Relaxed structures: Pbam PbZrO3(001) on I-4 ZnAl2Te4(001)

1 cell of PbZrO3(001) on 2 of ZnAl2Te4(001), with [100] along [010]; the film is strained by +2.1% and +1.8% in the plane and −1.1% along its normal. The learned potential PET-MAD placed the film on the substrate, for up to three pairs of terminations. DFT then relaxed up to 6 Å on each side of the interface, with the rest of the substrate held and the rest of the film rigid, and the same atoms of each slab alone.

The interface (16 Al, 72 O, 24 Pb, 32 Te, 8 Zn and 24 Zr atoms), relaxed in r2SCAN+rVV10:
176
Lattice="0 6.006 0 -12.012 0 0 0 0 60.48" pbc="T T F"
Te -10.575 1.532 7.205
Te -7.441 4.463 7.204
Te -4.665 1.63 7.369
Te -1.356 4.383 7.362
Al -3.009 0.003 8.411
Zn -9.013 3.003 8.684
Al -11.75 0.001 8.815
Al -6.274 6.001 8.817
Zn -3.006 3.006 8.948
Te -1.563 1.28 10.447
Te -4.441 4.733 10.45
Te -7.636 1.472 10.486
Te -10.383 4.535 10.485
Al -6.006 3.003 11.823
Al 0 3.003 11.823
Te -10.422 1.434 13.212
Te -4.416 1.434 13.212
Te -7.596 4.572 13.212
Te -1.59 4.572 13.212
Zn -6.006 0 14.782
Zn 0 0 14.782
Al -9.009 3.003 14.782
Al -3.003 3.003 14.782
Te -7.44 1.59 16.352
Te -1.434 1.59 16.352
Te -10.578 4.416 16.352
Te -4.572 4.416 16.352
Al -9.009 0 17.741
Al -3.003 0 17.741
Te -10.599 1.569 19.13
Te -4.593 1.569 19.13
Te -7.419 4.437 19.13
Te -1.413 4.437 19.13
Al -6.006 0 20.7
Al 0 0 20.7
Zn -9.009 3.003 20.7
Zn -3.003 3.003 20.7
Te -7.575 1.413 22.27
Te -1.569 1.413 22.27
Te -10.443 4.593 22.27
Te -4.437 4.593 22.27
Al -6.006 3.003 23.659
Al 0 3.003 23.659
Te -10.412 1.387 24.998
Te -4.374 1.43 24.989
Te -7.648 4.521 25.05
Te -1.575 4.556 25.08
Zn -5.921 5.927 26.492
Zn -11.987 0.01 26.614
Al -8.999 2.864 26.625
Al -2.987 2.953 26.662
Te -7.416 1.42 28.131
Te -10.398 4.493 28.143
Te -4.492 4.493 28.083
Te -1.415 1.558 28.166
Al -8.304 5.223 29.943
O -9.366 0.353 30.819
O -8.886 3.696 30.791
O -6.752 5.632 30.77
Zr -2.129 1.581 31.021
Zr -4.874 4.635 30.989
Zr -7.912 1.956 31.053
O -3.276 3.248 31.08
Zr -11.051 4.865 31.137
O -3.549 0.219 31.155
O -6.147 2.868 31.265
O -0.418 0.283 31.358
O -0.296 3.332 31.415
Pb -1.96 4.381 32.849
O -7.963 1.487 33.017
O -4.763 4.48 33.049
O -10.474 4.897 33.038
Pb -11.323 1.738 33.069
O -1.975 1.895 33.073
Pb -5.015 2.025 33.112
Pb -7.929 5.057 33.222
O -0.388 3.312 34.823
O -6.512 0.073 34.94
O -0.271 0.365 34.872
O -6.27 3.074 34.907
Zr -1.923 1.623 35.12
Zr -7.913 1.855 35.116
Zr -10.921 4.692 35.076
Zr -4.891 4.839 35.1
O -9.34 3.298 35.218
O -3.397 0.232 35.279
O -9.374 0.242 35.448
O -3.368 3.243 35.449
Pb -10.832 1.381 37.111
O -7.519 1.576 37.112
O -1.495 1.933 37.112
Pb -4.852 2.114 37.116
Pb -1.869 4.375 37.109
O -5.24 4.557 37.112
O -11.227 4.91 37.112
Pb -7.895 5.107 37.116
O -9.376 0.245 38.776
O -3.366 3.246 38.775
O -3.369 0.245 38.96
O -9.368 3.245 38.978
Zr -1.885 1.653 39.135
Zr -7.884 1.827 39.136
Zr -10.855 4.66 39.136
Zr -4.843 4.836 39.135
O -6.487 0.06 39.373
O -0.251 0.414 39.38
O -6.253 3.068 39.385
O -0.473 3.417 39.386
Pb -10.941 1.42 41.162
O -8.194 1.426 41.164
O -2.192 2.044 41.164
Pb -4.965 2.075 41.167
O -4.543 4.448 41.164
Pb -1.755 4.42 41.163
O -10.549 5.058 41.164
Pb -7.789 5.059 41.168
O -6.255 3.071 42.942
O -0.478 3.421 42.944
O -6.484 0.064 42.952
O -0.248 0.417 42.95
Zr -1.885 1.653 43.194
Zr -7.884 1.827 43.192
Zr -10.855 4.662 43.194
Zr -4.843 4.836 43.195
O -3.365 0.241 43.367
O -9.371 3.243 43.35
O -9.374 0.242 43.553
O -3.368 3.243 43.554
Pb -10.832 1.381 45.216
O -7.519 1.576 45.217
O -1.495 1.933 45.216
Pb -4.852 2.114 45.221
Pb -1.869 4.375 45.214
O -5.24 4.557 45.217
O -11.227 4.91 45.217
Pb -7.895 5.107 45.22
O -9.376 0.245 46.88
O -3.366 3.246 46.88
O -3.369 0.245 47.064
O -9.368 3.245 47.082
Zr -1.885 1.653 47.24
Zr -7.884 1.827 47.241
Zr -10.855 4.66 47.24
Zr -4.843 4.836 47.239
O -6.487 0.06 47.478
O -0.251 0.414 47.485
O -6.253 3.068 47.489
O -0.473 3.417 47.49
Pb -10.994 1.413 49.255
O -8.098 1.422 49.277
Pb -4.982 2.077 49.259
O -2.096 2.055 49.276
O -4.638 4.437 49.276
Pb -1.74 4.415 49.258
O -10.64 5.063 49.277
Pb -7.748 5.071 49.258
O -0.153 0.604 51.146
O -6.155 2.878 51.143
O -0.568 3.606 51.138
O -6.58 5.878 51.145
Zr -1.957 1.692 51.348
Zr -7.963 1.792 51.345
Zr -10.778 4.694 51.346
Zr -4.774 4.799 51.347
O -3.369 0.246 51.486
O -9.369 3.243 51.478
O -9.371 0.241 51.611
O -3.363 3.247 51.606
Pb -11.16 1.273 53.255
O -7.364 1.48 53.286
O -1.357 2.008 53.286
Pb -5.157 2.21 53.256
Pb -1.573 4.279 53.26
O -5.369 4.482 53.288
O -11.377 5.006 53.286
Pb -7.576 5.214 53.259

The strained slab of Pbam PbZrO3(001) alone (72 O, 24 Pb and 24 Zr atoms), relaxed in r2SCAN+rVV10:
120
Lattice="0 6.006 0 -12.012 0 0 0 0 35.84" pbc="T T F"
O -9.371 0.214 6.661
O -3.362 3.22 6.682
O -3.36 0.197 6.774
O -9.365 3.201 6.77
Zr -7.989 1.713 7.036
Zr -2.019 1.707 7.031
Zr -10.704 4.707 7.027
Zr -4.747 4.724 7.039
O -6.383 0.128 7.203
O -0.357 0.27 7.209
O -6.349 3.129 7.205
O -0.367 3.28 7.2
Pb -1.62 4.58 8.747
Pb -11.117 1.564 8.773
Pb -5.1 1.905 8.845
O -8.188 1.521 8.948
O -2.191 1.875 8.944
O -10.531 4.888 8.94
Pb -7.625 4.899 8.859
O -4.556 4.536 8.952
O -6.446 0.077 10.692
O -0.283 0.348 10.681
O -6.294 3.082 10.677
O -0.439 3.352 10.68
Zr -1.878 1.646 10.995
Zr -7.909 1.809 11
Zr -10.857 4.646 10.989
Zr -4.819 4.815 11.008
O -3.364 0.228 11.216
O -9.368 3.23 11.204
O -9.372 0.221 11.343
O -3.367 3.221 11.344
Pb -10.831 1.36 13.006
O -7.517 1.555 13.007
O -1.494 1.912 13.007
Pb -4.851 2.093 13.011
Pb -1.868 4.353 13.004
O -5.239 4.536 13.007
O -11.226 4.888 13.007
Pb -7.894 5.085 13.011
O -9.375 0.223 14.671
O -3.365 3.224 14.67
O -3.367 0.224 14.855
O -9.367 3.224 14.873
Zr -1.884 1.632 15.03
Zr -7.882 1.805 15.031
Zr -10.853 4.639 15.031
Zr -4.842 4.815 15.03
O -6.486 0.039 15.268
O -0.249 0.393 15.275
O -6.252 3.047 15.28
O -0.472 3.395 15.281
Pb -10.939 1.399 17.057
O -8.193 1.405 17.059
O -2.191 2.023 17.059
Pb -4.963 2.053 17.062
O -4.542 4.427 17.059
Pb -1.753 4.398 17.058
O -10.548 5.037 17.059
Pb -7.788 5.038 17.063
O -6.483 0.043 18.848
O -0.246 0.396 18.845
O -6.254 3.049 18.837
O -0.476 3.4 18.839
Zr -1.883 1.632 19.089
Zr -7.883 1.805 19.087
Zr -10.854 4.64 19.089
Zr -4.842 4.814 19.09
O -9.37 3.221 19.245
O -3.363 0.22 19.262
O -9.372 0.221 19.448
O -3.367 3.221 19.449
Pb -10.831 1.36 21.111
O -7.517 1.555 21.112
O -1.494 1.912 21.111
Pb -4.851 2.093 21.116
Pb -1.868 4.353 21.109
O -5.239 4.536 21.112
O -11.226 4.888 21.112
Pb -7.894 5.085 21.115
O -9.375 0.223 22.776
O -3.365 3.224 22.775
O -3.367 0.224 22.959
O -9.367 3.224 22.977
Zr -1.884 1.632 23.135
Zr -7.882 1.805 23.136
Zr -10.853 4.639 23.135
Zr -4.842 4.815 23.134
O -6.486 0.039 23.373
O -0.249 0.393 23.38
O -6.252 3.047 23.384
O -0.472 3.395 23.385
Pb -10.993 1.391 25.15
O -8.097 1.401 25.172
O -2.095 2.033 25.171
Pb -4.981 2.056 25.154
O -4.637 4.415 25.171
Pb -1.738 4.393 25.153
O -10.638 5.042 25.172
Pb -7.747 5.049 25.153
O -0.152 0.583 27.041
O -6.154 2.857 27.038
O -0.567 3.584 27.034
O -6.579 5.857 27.04
Zr -1.956 1.671 27.243
Zr -7.962 1.77 27.24
Zr -10.776 4.673 27.241
Zr -4.773 4.778 27.242
O -3.368 0.224 27.381
O -9.368 3.222 27.373
O -9.37 0.219 27.507
O -3.362 3.226 27.501
Pb -11.158 1.252 29.15
O -7.363 1.459 29.181
O -1.356 1.987 29.181
Pb -5.156 2.189 29.151
Pb -1.571 4.257 29.155
O -5.367 4.461 29.183
O -11.375 4.985 29.181
Pb -7.574 5.192 29.154

The interface (16 Al, 72 O, 24 Pb, 32 Te, 8 Zn and 24 Zr atoms), relaxed in r2SCAN+rVV10:
176
Lattice="0 6.006 0 -12.012 0 0 0 0 60.48" pbc="T T F"
Te -10.575 1.532 7.173
Te -7.441 4.463 7.172
Te -4.665 1.63 7.337
Te -1.356 4.383 7.33
Al -3.009 0.003 8.379
Zn -9.013 3.003 8.652
Al -11.75 0.001 8.783
Al -6.274 6.001 8.785
Zn -3.006 3.006 8.917
Te -1.563 1.28 10.415
Te -4.441 4.733 10.418
Te -7.636 1.472 10.454
Te -10.383 4.535 10.453
Al -6.006 3.003 11.791
Al 0 3.003 11.791
Te -10.422 1.434 13.18
Te -4.416 1.434 13.18
Te -7.596 4.572 13.18
Te -1.59 4.572 13.18
Zn -6.006 0 14.75
Zn 0 0 14.75
Al -9.009 3.003 14.75
Al -3.003 3.003 14.75
Te -7.44 1.59 16.32
Te -1.434 1.59 16.32
Te -10.578 4.416 16.32
Te -4.572 4.416 16.32
Al -9.009 0 17.709
Al -3.003 0 17.709
Te -10.599 1.569 19.098
Te -4.593 1.569 19.098
Te -7.419 4.437 19.098
Te -1.413 4.437 19.098
Al -6.006 0 20.668
Al 0 0 20.668
Zn -9.009 3.003 20.668
Zn -3.003 3.003 20.668
Te -7.575 1.413 22.238
Te -1.569 1.413 22.238
Te -10.443 4.593 22.238
Te -4.437 4.593 22.238
Al -6.006 3.003 23.627
Al 0 3.003 23.627
Te -10.399 1.411 24.977
Te -4.351 1.454 24.958
Te -7.63 4.528 25.028
Te -1.571 4.575 25.035
Zn -5.9 5.952 26.445
Zn -11.965 0.002 26.573
Al -9.009 2.904 26.614
Al -2.97 2.988 26.628
Te -7.384 1.44 28.078
Te -1.451 1.516 28.109
Te -10.38 4.548 28.126
Te -4.496 4.511 28.066
Al -8.083 5.395 29.969
O -8.613 3.823 30.681
O -6.528 5.917 30.765
O -9.19 0.451 30.877
Zr -1.782 1.971 30.968
Zr -7.648 2.064 31.047
Zr -4.662 4.894 30.955
O -3.125 3.399 31.066
Zr -10.848 4.896 31.082
O -3.226 0.348 31.159
O -0.193 0.3 31.319
O -5.946 3.092 31.288
O -0.093 3.285 31.281
Pb -1.891 5.192 32.823
O -1.773 1.749 33.036
Pb -11.026 1.845 33.001
O -7.989 2.091 33.009
Pb -4.632 2.257 33.031
O -10.294 4.714 32.999
O -4.481 4.713 33.027
Pb -7.784 4.619 33.311
O -0.123 0.351 34.749
O -6.149 3.334 34.763
O -6.226 0.33 34.915
O -0.085 3.275 34.924
Zr -10.767 4.847 35.037
Zr -7.668 1.787 35.072
Zr -1.67 1.922 35.071
Zr -4.719 4.957 35.074
O -3.078 0.215 35.283
O -9.255 0.495 35.286
O -3.245 3.229 35.303
O -9.004 3.589 35.268
Pb -10.617 1.534 37.091
O -1.352 1.54 37.093
O -7.353 2.158 37.093
Pb -4.581 2.188 37.096
Pb -7.791 4.533 37.091
O -5.003 4.562 37.093
O -11.009 5.171 37.093
Pb -1.757 5.173 37.097
O -3.062 0.177 38.881
O -9.298 0.53 38.879
O -3.291 3.184 38.871
O -9.068 3.534 38.873
Zr -7.661 1.767 39.123
Zr -1.662 1.94 39.121
Zr -10.703 4.775 39.123
Zr -4.703 4.949 39.124
O -6.181 0.354 39.296
O -0.175 3.356 39.279
O -0.172 0.356 39.481
O -6.178 3.356 39.482
Pb -10.726 1.495 41.145
O -2.027 1.69 41.145
O -8.051 2.046 41.145
Pb -4.694 2.228 41.15
Pb -7.677 4.488 41.143
O -4.306 4.67 41.145
O -10.331 5.023 41.145
Pb -1.651 5.22 41.149
O -0.17 0.358 42.809
O -6.18 3.359 42.809
O -6.177 0.359 42.993
O -0.178 3.358 43.011
Zr -7.661 1.767 43.169
Zr -1.662 1.94 43.169
Zr -10.703 4.774 43.169
Zr -4.703 4.95 43.168
O -3.059 0.174 43.407
O -9.295 0.528 43.413
O -3.293 3.182 43.418
O -9.072 3.53 43.419
Pb -10.617 1.534 45.196
O -1.352 1.54 45.197
O -7.353 2.158 45.198
Pb -4.581 2.188 45.201
Pb -7.791 4.533 45.196
O -5.003 4.562 45.198
O -11.009 5.171 45.198
Pb -1.757 5.173 45.201
O -3.062 0.177 46.986
O -9.298 0.53 46.983
O -3.291 3.184 46.975
O -9.068 3.534 46.977
Zr -7.661 1.767 47.227
Zr -1.662 1.94 47.226
Zr -10.703 4.775 47.227
Zr -4.703 4.949 47.228
O -6.181 0.354 47.401
O -0.175 3.356 47.384
O -0.172 0.356 47.586
O -6.178 3.356 47.587
Pb -10.724 1.478 49.229
Pb -4.717 2.239 49.247
Pb -7.649 4.477 49.232
Pb -1.648 5.244 49.243
O -2.028 1.691 49.253
O -8.032 2.025 49.254
O -4.322 4.693 49.255
O -10.336 5.018 49.254
O -0.163 0.368 50.798
O -6.189 3.371 50.796
O -6.165 0.369 51.242
O -0.183 3.365 51.245
Zr -7.692 1.789 51.302
Zr -1.685 1.926 51.3
Zr -10.675 4.794 51.302
Zr -4.669 4.928 51.302
O -2.961 0.067 51.549
O -9.375 0.617 51.559
O -3.391 3.072 51.553
O -8.989 3.622 51.561
O -1.156 1.422 53.233
O -7.147 2.292 53.234
O -5.206 4.425 53.235
O -11.223 5.297 53.233
Pb -10.839 1.489 53.288
Pb -4.821 2.228 53.308
Pb -7.535 4.486 53.299
Pb -1.535 5.23 53.308

The strained slab of Pbam PbZrO3(001) alone (72 O, 24 Pb and 24 Zr atoms), relaxed in r2SCAN+rVV10:
120
Lattice="0 6.006 0 -12.012 0 0 0 0 35.84" pbc="T T F"
O -3.138 0.323 6.639
O -3.189 3.326 6.642
O -9.222 0.327 6.849
O -9.118 3.331 6.844
O -6.241 0.189 6.875
O -0.088 3.188 6.869
O -0.147 0.308 7.044
Zr -7.583 1.77 6.969
Zr -1.84 1.877 6.96
O -6.182 3.316 7.046
Zr -10.761 4.768 6.967
Zr -4.49 4.881 6.962
Pb -10.681 1.743 8.288
Pb -7.663 4.751 8.291
O -1.938 1.745 8.901
O -7.77 1.777 8.888
O -10.571 4.769 8.886
O -4.385 4.753 8.902
Pb -4.785 2.17 9.159
Pb -1.561 5.173 9.16
O -0.175 0.364 10.639
O -6.15 3.372 10.638
O -6.064 0.489 10.856
O -0.262 3.485 10.872
Zr -7.706 1.833 10.961
Zr -1.569 1.961 10.966
Zr -10.638 4.839 10.954
Zr -4.763 4.97 10.968
O -2.997 0.092 11.105
O -3.322 3.1 11.11
O -9.225 0.454 11.237
O -9.12 3.457 11.246
Pb -10.603 1.54 12.981
O -1.337 1.546 12.983
O -7.339 2.164 12.983
Pb -4.567 2.195 12.986
Pb -7.777 4.54 12.982
O -4.988 4.568 12.983
O -10.994 5.178 12.983
Pb -1.742 5.179 12.987
O -3.047 0.184 14.771
O -9.284 0.537 14.769
O -3.276 3.191 14.761
O -9.054 3.541 14.763
Zr -7.647 1.773 15.013
Zr -1.647 1.947 15.011
Zr -10.688 4.781 15.013
Zr -4.688 4.955 15.014
O -6.167 0.361 15.186
O -0.16 3.362 15.169
O -0.158 0.362 15.372
O -6.163 3.363 15.373
Pb -10.711 1.501 17.035
O -2.013 1.696 17.035
O -8.036 2.053 17.035
Pb -4.679 2.234 17.04
Pb -7.662 4.495 17.033
O -4.291 4.677 17.036
O -10.316 5.03 17.035
Pb -1.636 5.226 17.039
O -0.155 0.365 18.699
O -6.165 3.366 18.699
O -6.163 0.365 18.883
O -0.163 3.365 18.901
Zr -7.646 1.773 19.059
Zr -1.648 1.947 19.059
Zr -10.689 4.78 19.059
Zr -4.688 4.956 19.058
O -3.044 0.18 19.297
O -9.281 0.534 19.303
O -3.278 3.188 19.308
O -9.058 3.537 19.309
Pb -10.603 1.54 21.086
O -1.337 1.546 21.087
O -7.339 2.164 21.088
Pb -4.567 2.195 21.091
Pb -7.777 4.54 21.086
O -4.988 4.568 21.088
O -10.994 5.178 21.088
Pb -1.742 5.179 21.092
O -3.047 0.184 22.876
O -9.284 0.537 22.874
O -3.276 3.191 22.866
O -9.054 3.541 22.867
Zr -7.647 1.773 23.118
Zr -1.647 1.947 23.116
Zr -10.688 4.781 23.117
Zr -4.688 4.955 23.119
O -6.167 0.361 23.291
O -0.16 3.362 23.274
O -0.158 0.362 23.476
O -6.163 3.363 23.477
Pb -10.709 1.485 25.119
O -2.013 1.697 25.143
O -8.018 2.032 25.145
Pb -4.703 2.246 25.137
Pb -7.634 4.483 25.122
O -4.307 4.699 25.145
O -10.321 5.025 25.144
Pb -1.634 5.251 25.133
O -0.148 0.375 26.688
O -6.174 3.377 26.686
O -6.15 0.376 27.132
O -0.169 3.371 27.136
Zr -7.677 1.796 27.192
Zr -1.67 1.933 27.191
Zr -10.66 4.8 27.192
Zr -4.654 4.934 27.192
O -2.946 0.074 27.439
O -9.36 0.624 27.449
O -3.376 3.079 27.443
O -8.974 3.628 27.451
O -1.141 1.429 29.123
O -7.133 2.299 29.124
O -5.191 4.432 29.125
O -11.208 5.304 29.123
Pb -10.825 1.496 29.178
Pb -4.806 2.235 29.198
Pb -7.521 4.493 29.189
Pb -1.52 5.237 29.198

The interface (16 Al, 72 O, 24 Pb, 32 Te, 8 Zn and 24 Zr atoms), relaxed in r2SCAN+rVV10:
176
Lattice="0 6.006 0 -12.012 0 0 0 0 60.48" pbc="T T F"
Te -10.575 1.532 7.021
Te -7.441 4.463 7.02
Te -4.665 1.63 7.185
Te -1.356 4.383 7.178
Al -3.009 0.003 8.227
Zn -9.013 3.003 8.5
Al -11.75 0.001 8.631
Al -6.274 6.001 8.634
Zn -3.006 3.006 8.765
Te -1.563 1.28 10.264
Te -7.636 1.472 10.302
Te -10.383 4.535 10.301
Te -4.441 4.733 10.266
Al -6.006 3.003 11.639
Al 0 3.003 11.639
Te -10.422 1.434 13.028
Te -4.416 1.434 13.028
Te -7.596 4.572 13.028
Te -1.59 4.572 13.028
Zn -6.006 0 14.598
Zn 0 0 14.598
Al -9.009 3.003 14.598
Al -3.003 3.003 14.598
Te -7.44 1.59 16.169
Te -1.434 1.59 16.169
Te -10.578 4.416 16.169
Te -4.572 4.416 16.169
Al -9.009 0 17.557
Al -3.003 0 17.557
Te -10.599 1.569 18.946
Te -4.593 1.569 18.946
Te -7.419 4.437 18.946
Te -1.413 4.437 18.946
Al -6.006 0 20.516
Al 0 0 20.516
Zn -9.009 3.003 20.516
Zn -3.003 3.003 20.516
Te -7.575 1.413 22.086
Te -1.569 1.413 22.086
Te -10.443 4.593 22.086
Te -4.437 4.593 22.086
Al -6.006 3.003 23.475
Al 0 3.003 23.475
Te -10.399 1.394 24.826
Te -1.621 4.572 24.812
Te -4.411 1.461 24.865
Te -7.604 4.59 24.868
Zn -0.084 0.017 26.359
Al -9.005 2.97 26.375
Zn -5.89 5.916 26.423
Al -3.02 3.041 26.485
Te -1.384 1.635 27.912
Te -7.372 1.643 28.009
Te -10.624 4.344 27.995
Te -4.399 4.588 28.049
Al -8.895 5.892 29.111
Pb -2.909 2.376 30.68
Pb -0.206 0.33 30.843
O -8.661 5.612 30.772
Pb -5.807 5.392 30.937
O -6.392 3.265 31.03
O -2.462 0.196 31.118
O -0.685 2.497 31.145
Pb -8.73 3.067 31.308
O -10.683 1.221 32.688
O -10.471 4.268 32.702
O -4.364 1.513 32.76
O -4.679 4.58 32.784
O -7.584 1.398 32.939
Zr -5.939 2.724 32.938
Zr -0.023 2.982 33.001
Zr -2.962 5.793 33.043
Zr -9.098 5.946 32.951
O -7.713 4.292 33.168
O -1.541 4.35 33.296
O -1.524 1.332 33.568
Pb -2.944 2.54 35.013
O -11.64 2.699 35.041
O -5.778 3.108 34.985
Pb -5.964 5.491 35.001
O -9.321 5.766 34.975
O -3.489 0.037 35.06
Pb -0.034 0.253 35.059
Pb -8.965 3.268 35.058
O -1.535 1.403 36.681
O -7.537 4.404 36.681
O -7.539 1.403 36.865
O -1.527 4.403 36.883
Zr -6.056 2.811 37.04
Zr -0.042 2.985 37.041
Zr -3.013 5.818 37.041
Zr -9.014 5.994 37.04
O -10.658 1.218 37.279
O -4.421 1.572 37.285
O -10.423 4.226 37.29
O -4.644 4.574 37.291
Pb -11.96 0.211 39.073
O -2.708 0.21 39.069
Pb -3.099 2.578 39.067
O -0.353 2.584 39.069
Pb -9.135 3.232 39.072
O -6.363 3.202 39.07
O -8.713 5.606 39.069
Pb -5.925 5.577 39.068
O -10.426 4.229 40.847
O -4.648 4.579 40.849
O -10.655 1.222 40.858
O -4.418 1.575 40.855
Zr -6.055 2.811 41.099
Zr -0.043 2.984 41.098
Zr -3.014 5.819 41.099
Zr -9.014 5.993 41.1
O -7.535 1.399 41.273
O -1.53 4.4 41.255
O -1.532 1.4 41.458
O -7.539 4.401 41.459
O -3.386 0.062 43.122
Pb -0.054 0.258 43.125
Pb -2.991 2.539 43.121
O -11.689 2.734 43.122
O -5.666 3.091 43.122
Pb -9.023 3.272 43.126
Pb -6.039 5.533 43.119
O -9.41 5.715 43.122
O -1.535 1.403 44.786
O -7.537 4.404 44.785
O -7.539 1.403 44.969
O -1.527 4.403 44.987
Zr -6.056 2.811 45.145
Zr -0.042 2.985 45.146
Zr -3.013 5.818 45.145
Zr -9.014 5.994 45.144
O -10.658 1.218 45.383
O -4.421 1.572 45.39
O -10.423 4.226 45.395
O -4.644 4.574 45.395
Pb -11.96 0.211 47.178
O -2.708 0.21 47.174
Pb -3.099 2.578 47.172
O -0.353 2.584 47.174
Pb -9.135 3.232 47.177
O -6.363 3.202 47.174
O -8.713 5.606 47.174
Pb -5.925 5.577 47.173
O -10.655 1.222 48.962
O -4.418 1.575 48.96
O -10.426 4.229 48.952
O -4.648 4.579 48.954
Zr -6.038 2.816 49.191
Zr -0.034 2.979 49.196
Zr -3.023 5.827 49.198
Zr -9.036 5.987 49.193
O -7.532 1.395 49.339
O -1.535 4.396 49.312
O -1.533 1.399 49.651
O -7.535 4.401 49.655
O -11.773 2.917 51.258
O -5.748 2.905 51.255
O -9.309 5.901 51.257
O -3.31 5.884 51.258
Pb -0.207 0.172 51.438
Pb -2.838 2.637 51.404
Pb -8.847 3.173 51.414
Pb -6.226 5.63 51.377
O -1.533 1.405 52.92
O -7.53 4.407 52.912
Zr -9.157 0.043 53.174
O -7.542 1.411 53.192
Zr -5.902 2.76 53.174
Zr -11.914 3.052 53.179
O -1.522 4.41 53.195
Zr -3.167 5.76 53.18
O -10.627 1.396 53.427
O -4.453 1.391 53.446
O -10.453 4.405 53.448
O -4.606 4.389 53.461

The strained slab of Pbam PbZrO3(001) alone (72 O, 24 Pb and 24 Zr atoms), relaxed in r2SCAN+rVV10:
120
Lattice="0 6.006 0 -12.012 0 0 0 0 35.84" pbc="T T F"
Pb -0.197 0.251 6.712
Pb -2.873 2.549 6.724
O -0.549 2.459 6.749
Pb -8.886 3.252 6.712
Pb -6.207 5.549 6.72
O -2.517 0.343 6.751
O -6.566 3.344 6.752
O -8.53 5.46 6.75
O -4.337 1.678 8.444
O -10.325 4.105 8.448
O -4.747 4.683 8.443
O -10.771 1.101 8.451
O -7.555 1.409 8.71
Zr -6.032 2.837 8.674
Zr -0.027 2.965 8.673
O -1.528 4.412 8.707
Zr -3.051 5.843 8.674
Zr -9.057 5.967 8.674
O -1.547 1.413 9.154
O -7.538 4.413 9.154
O -3.384 0.075 10.723
Pb -0.059 0.287 10.746
O -11.7 2.723 10.723
O -5.696 3.083 10.723
Pb -9.018 3.29 10.744
Pb -6.071 5.514 10.749
O -9.399 5.723 10.722
Pb -3.01 2.514 10.753
O -1.543 1.403 12.391
O -7.545 4.404 12.39
O -7.547 1.403 12.574
O -1.535 4.403 12.592
Zr -9.022 5.995 12.749
Zr -6.064 2.812 12.75
Zr -0.05 2.985 12.751
Zr -3.021 5.819 12.75
O -10.666 1.219 12.988
O -4.429 1.573 12.995
O -10.431 4.226 13
O -4.652 4.575 13
Pb -11.968 0.212 14.783
O -2.716 0.21 14.779
Pb -3.107 2.579 14.777
O -0.361 2.585 14.779
Pb -9.143 3.233 14.782
O -6.371 3.202 14.779
O -8.721 5.606 14.779
Pb -5.933 5.578 14.778
O -10.663 1.222 16.567
O -4.426 1.575 16.565
O -10.434 4.229 16.557
O -4.656 4.579 16.559
Zr -6.063 2.811 16.809
Zr -0.051 2.985 16.807
Zr -3.022 5.82 16.809
Zr -9.022 5.994 16.81
O -7.543 1.399 16.982
O -1.538 4.401 16.965
O -1.54 1.401 17.168
O -7.547 4.401 17.169
O -3.394 0.062 18.831
Pb -0.062 0.259 18.835
Pb -2.999 2.54 18.831
O -11.697 2.734 18.831
O -5.674 3.091 18.831
Pb -9.031 3.272 18.836
Pb -6.048 5.533 18.829
O -9.418 5.715 18.832
O -1.543 1.403 20.495
O -7.545 4.404 20.495
O -7.547 1.403 20.679
O -1.535 4.403 20.697
Zr -6.064 2.812 20.855
Zr -0.05 2.985 20.856
Zr -3.021 5.819 20.855
Zr -9.022 5.995 20.854
O -10.666 1.219 21.093
O -4.429 1.573 21.099
O -10.431 4.226 21.104
O -4.652 4.575 21.105
Pb -11.968 0.212 22.888
O -2.716 0.21 22.884
Pb -3.107 2.579 22.882
O -0.361 2.585 22.883
Pb -9.143 3.233 22.887
O -6.371 3.202 22.884
O -8.721 5.606 22.884
Pb -5.933 5.578 22.882
O -10.663 1.222 24.672
O -4.426 1.575 24.67
O -10.434 4.229 24.662
O -4.656 4.579 24.663
Zr -6.046 2.817 24.901
Zr -0.042 2.979 24.906
Zr -3.031 5.827 24.908
Zr -9.044 5.988 24.902
O -7.541 1.395 25.049
O -1.543 4.396 25.021
O -1.541 1.4 25.361
O -7.543 4.401 25.364
O -11.781 2.917 26.967
O -5.756 2.905 26.964
O -9.318 5.902 26.966
O -3.318 5.884 26.967
Pb -0.215 0.172 27.147
Pb -2.846 2.637 27.113
Pb -8.855 3.173 27.124
Pb -6.234 5.63 27.087
O -1.541 1.405 28.63
O -7.538 4.408 28.621
Zr -9.165 0.043 28.884
O -7.55 1.411 28.902
Zr -5.91 2.761 28.884
Zr -11.922 3.052 28.889
O -1.53 4.411 28.905
Zr -3.175 5.761 28.889
O -10.635 1.396 29.136
O -4.461 1.392 29.155
O -10.461 4.405 29.158
O -4.614 4.389 29.171
